Relaxed structures: Pm-3m SrMg(110) on C2/m AlWO4(20-1)

3 cells of SrMg(110) on 2 of AlWO4(20-1), with [1-10] along [010]; the film is strained by +0.5% and −3.4% in the plane and +0.0% along its normal. The learned potential PET-MAD placed the film on the substrate, for up to three pairs of terminations. DFT then relaxed up to 6 Å on each side of the interface, with the rest of the substrate held and the rest of the film rigid, and the same atoms of each slab alone.

The interface (28 Al, 12 Mg, 112 O, 12 Sr and 28 W atoms), relaxed in r2SCAN+rVV10:
192
Lattice="5.7096 0 0 0 12.6005 0 0 0 48" pbc="T T F"
O 0.003 0.028 7.417
O 2.857 6.328 7.417
O -0.001 6.24 7.668
O 2.854 12.54 7.668
O 1.408 1.936 8.793
O 4.301 1.933 8.792
O 1.464 4.305 8.787
O 4.245 4.303 8.787
W 1.528 6.264 8.81
W 4.185 6.264 8.806
O 1.446 8.233 8.792
O 4.263 8.236 8.793
O 1.391 10.604 8.787
O 4.318 10.605 8.787
W 1.33 12.564 8.806
W 4.383 12.565 8.81
Al 0 3.148 8.993
Al 2.855 9.448 8.993
Al 2.855 3.077 9.153
Al 0 9.378 9.153
O 0 6.297 10.163
O 2.855 12.597 10.163
O 2.853 6.253 10.288
O 5.708 12.553 10.288
O 5.707 3.159 10.765
O 2.853 9.459 10.765
O 2.856 3.108 10.938
O 0.001 9.408 10.938
Al 2.854 0.025 12.089
Al 5.709 6.325 12.089
O 1.387 1.226 12.181
O 4.321 1.225 12.181
O 1.399 5.04 12.184
O 4.31 5.04 12.185
O 1.466 7.525 12.181
O 4.242 7.527 12.181
O 1.456 11.34 12.185
O 4.254 11.34 12.184
W 1.299 3.134 12.252
W 4.411 3.133 12.251
Al 2.854 6.242 12.295
W 1.556 9.433 12.251
W 4.154 9.434 12.252
Al 5.709 12.543 12.295
O 2.855 3.146 13.53
O 0 9.446 13.53
O 0 3.112 13.719
O 2.855 9.412 13.719
O 2.855 0.006 14.02
O 0 6.307 14.02
O 2.855 6.273 14.209
O 0 12.573 14.209
Al 2.855 3.166 15.403
Al 0 9.466 15.403
O 1.448 1.886 15.512
O 4.261 1.886 15.512
O 1.407 4.386 15.502
O 4.303 4.386 15.502
W 1.302 6.286 15.507
W 4.407 6.286 15.507
O 1.407 8.186 15.512
O 4.303 8.186 15.512
O 1.448 10.686 15.502
O 4.261 10.686 15.502
W 1.552 12.586 15.507
W 4.157 12.586 15.507
Al 0 3.106 15.611
Al 2.855 9.406 15.611
O 0 -0.001 16.806
O 2.855 6.3 16.806
O 0 6.266 16.994
O 2.855 12.566 16.994
O 2.855 3.16 17.296
O 0 9.46 17.296
O 0 3.126 17.484
O 2.855 9.426 17.484
Al 0 0.02 18.679
Al 2.855 6.32 18.679
O 1.448 1.239 18.777
O 4.261 1.239 18.777
W 1.552 3.14 18.782
W 4.157 3.14 18.782
O 1.448 5.04 18.787
O 4.261 5.04 18.787
O 1.407 7.54 18.777
O 4.303 7.54 18.777
W 1.302 9.44 18.782
W 4.407 9.44 18.782
O 1.407 11.34 18.787
O 4.303 11.34 18.787
Al 0 6.26 18.886
Al 2.855 12.56 18.886
O 0 3.153 20.081
O 2.855 9.453 20.081
O 2.855 3.119 20.27
O 0 9.419 20.27
O 0 0.014 20.571
O 2.855 6.314 20.571
O 0 6.28 20.759
O 2.855 12.58 20.759
Al 0 3.173 21.954
Al 2.855 9.473 21.954
O 1.407 1.893 22.063
O 4.303 1.893 22.063
O 1.448 4.393 22.053
O 4.261 4.393 22.053
W 1.552 6.293 22.058
W 4.157 6.293 22.058
O 1.448 8.194 22.063
O 4.261 8.194 22.063
O 1.407 10.693 22.053
O 4.303 10.693 22.053
W 1.302 12.593 22.058
W 4.407 12.593 22.058
Al 2.855 3.113 22.162
Al 0 9.413 22.162
O 2.855 0.006 23.356
O 0 6.307 23.356
O 2.855 6.273 23.545
O 0 12.573 23.545
O 0 3.167 23.846
O 2.855 9.467 23.846
O 2.855 3.133 24.035
O 0 9.433 24.035
Al 2.856 0.029 25.242
Al 5.708 6.33 25.219
W 1.29 3.146 25.323
W 4.421 3.148 25.323
W 1.565 9.446 25.323
W 4.144 9.444 25.323
O 1.405 1.244 25.375
O 4.306 1.246 25.369
O 4.306 5.05 25.359
O 1.404 5.051 25.372
O 1.45 7.541 25.363
O 4.259 7.542 25.35
O 1.451 11.348 25.384
O 4.26 11.346 25.378
Al 2.858 6.262 25.46
Al 5.709 12.563 25.489
O 2.858 3.176 26.674
O 5.707 9.446 26.676
O 5.708 3.146 26.854
O 2.857 9.401 26.853
O 5.693 6.323 27.134
O 2.87 0.022 27.162
O 2.866 6.285 27.371
O 5.699 12.587 27.397
Al 2.858 3.185 28.448
Al 5.706 9.503 28.448
Al 0.005 3.094 28.608
W 1.229 6.298 28.633
Al 2.849 9.408 28.608
W 4.475 6.298 28.688
W 1.631 12.597 28.7
W 4.087 12.598 28.703
O 1.444 10.628 28.847
O 1.473 1.969 28.85
O 4.301 4.337 28.916
O 4.32 8.26 28.916
O 4.238 1.988 28.966
O 1.407 4.321 28.991
O 1.376 8.276 28.993
O 4.255 10.609 28.963
O 5.696 0.01 30.148
O 2.764 6.31 30.125
O 0.137 6.29 30.347
O 2.873 12.59 30.401
Mg 1.469 4.723 31.085
Mg 1.455 7.875 31.084
Sr 4.22 1.909 31.504
Sr 4.295 10.71 31.498
Mg 1.324 0.027 31.672
Sr 4.239 6.311 32.05
Mg 4.286 0.011 34.543
Sr 1.407 2.166 34.537
Sr 1.422 10.464 34.54
Mg 4.258 4.107 34.688
Mg 4.278 8.519 34.688
Sr 1.413 6.313 34.759
Sr 4.268 2.112 37.517
Sr 4.268 6.312 37.517
Sr 4.268 10.512 37.517
Mg 1.418 0.013 37.721
Mg 1.418 4.213 37.721
Mg 1.418 8.413 37.721
Mg 4.259 0.014 40.27
Mg 4.259 4.214 40.27
Mg 4.259 8.414 40.27
Sr 1.406 2.116 40.635
Sr 1.406 6.316 40.635
Sr 1.406 10.517 40.635

The strained slab of Pm-3m SrMg(110) alone (12 Mg and 12 Sr atoms), relaxed in r2SCAN+rVV10:
24
Lattice="5.7096 0 0 0 12.6005 0 0 0 22.4" pbc="T T F"
Sr 4.283 2.103 6.569
Sr 4.283 6.304 6.569
Sr 4.283 10.504 6.569
Mg 1.428 0.003 7.101
Mg 1.429 4.204 7.102
Mg 1.429 8.404 7.102
Mg 4.287 0.002 9.437
Mg 4.287 4.204 9.437
Mg 4.287 8.404 9.436
Sr 1.433 2.102 9.825
Sr 1.433 6.303 9.825
Sr 1.433 10.504 9.825
Sr 4.286 2.101 12.64
Sr 4.286 6.301 12.64
Sr 4.286 10.501 12.64
Mg 1.436 0.002 12.844
Mg 1.436 4.202 12.844
Mg 1.436 8.402 12.844
Mg 4.277 0.003 15.394
Mg 4.277 4.203 15.394
Mg 4.277 8.403 15.394
Sr 1.424 2.105 15.758
Sr 1.424 6.305 15.758
Sr 1.424 10.506 15.758
